Relaxed structures: Mo(110) on BaF2(110) (fluorite structure)

The metal film is strained to fit the substrate, and the learned potential PET-MAD placed it. DFT then relaxed the substrate's upper half and the film's two nearest planes, with the rest of the film rigid.

The substrate's slab alone (12 Ba and 24 F atoms), relaxed in r2SCAN+rVV10:
36
Lattice="4.3568 6.1615 0 -8.7137 6.1615 0 0 0 27.4679" pbc="T T F"
Ba -0.001 0 5.547
F -6.533 4.732 5.5
F -2.176 4.732 5.5
F 2.181 4.732 5.5
Ba -4.357 6.162 5.547
Ba -0.001 6.162 5.547
F -6.535 7.587 5.513
F -2.178 7.587 5.513
F 2.179 7.587 5.513
F 0 1.54 7.596
Ba -2.178 3.081 7.596
Ba 2.178 3.081 7.596
F -4.357 4.621 7.596
F 0 4.621 7.596
F -4.357 7.702 7.596
F 0 7.702 7.596
Ba -2.178 9.242 7.596
F -4.357 10.783 7.596
F -2.177 1.545 9.793
F -2.176 4.618 9.793
F 2.18 4.618 9.793
F -6.534 7.707 9.793
F -2.177 7.707 9.793
F -2.177 10.78 9.793
Ba 0.002 0.001 9.851
Ba -4.355 6.162 9.851
Ba 0.002 6.162 9.851
Ba -2.176 3.082 11.842
Ba -6.533 9.244 11.842
Ba -2.176 9.244 11.842
F 0.002 1.646 11.905
F -4.354 4.519 11.905
F 0.002 4.519 11.905
F -4.354 7.807 11.905
F 0.002 7.807 11.905
F -4.354 10.68 11.905

The strained film alone (48 Mo atoms), relaxed in r2SCAN+rVV10:
48
Lattice="4.3568 6.1615 0 -8.7137 6.1615 0 0 0 27.4679" pbc="T T F"
Mo -1.683 1.466 13.933
Mo 1.222 2.493 13.933
Mo -3.861 3.007 13.933
Mo -0.957 4.034 13.933
Mo -6.04 4.547 13.933
Mo 1.948 5.061 13.933
Mo -3.135 5.574 13.933
Mo -8.218 6.087 13.933
Mo -0.231 6.601 13.933
Mo -5.314 7.114 13.933
Mo -2.409 8.141 13.933
Mo -4.587 9.682 13.933
Mo -0.233 1.979 16.114
Mo -2.411 3.519 16.114
Mo 0.493 4.546 16.114
Mo -4.59 5.06 16.114
Mo 3.398 5.573 16.114
Mo -1.685 6.087 16.114
Mo -6.768 6.6 16.114
Mo 1.219 7.113 16.114
Mo -3.864 7.627 16.114
Mo -0.959 8.654 16.114
Mo -6.042 9.167 16.114
Mo -3.138 10.194 16.114
Mo -1.684 1.466 18.37
Mo 1.221 2.493 18.37
Mo -3.862 3.007 18.37
Mo -0.957 4.034 18.37
Mo -6.04 4.547 18.37
Mo 1.947 5.061 18.37
Mo -3.136 5.574 18.37
Mo -8.219 6.088 18.37
Mo -0.231 6.601 18.37
Mo -5.314 7.114 18.37
Mo -2.41 8.141 18.37
Mo -4.588 9.682 18.37
Mo -0.231 1.98 20.593
Mo -2.41 3.52 20.593
Mo 0.495 4.547 20.593
Mo -4.588 5.06 20.593
Mo 3.399 5.574 20.593
Mo -1.684 6.087 20.593
Mo -6.767 6.601 20.593
Mo 1.221 7.114 20.593
Mo -3.862 7.628 20.593
Mo -0.957 8.655 20.593
Mo -6.04 9.168 20.593
Mo -3.136 10.195 20.593
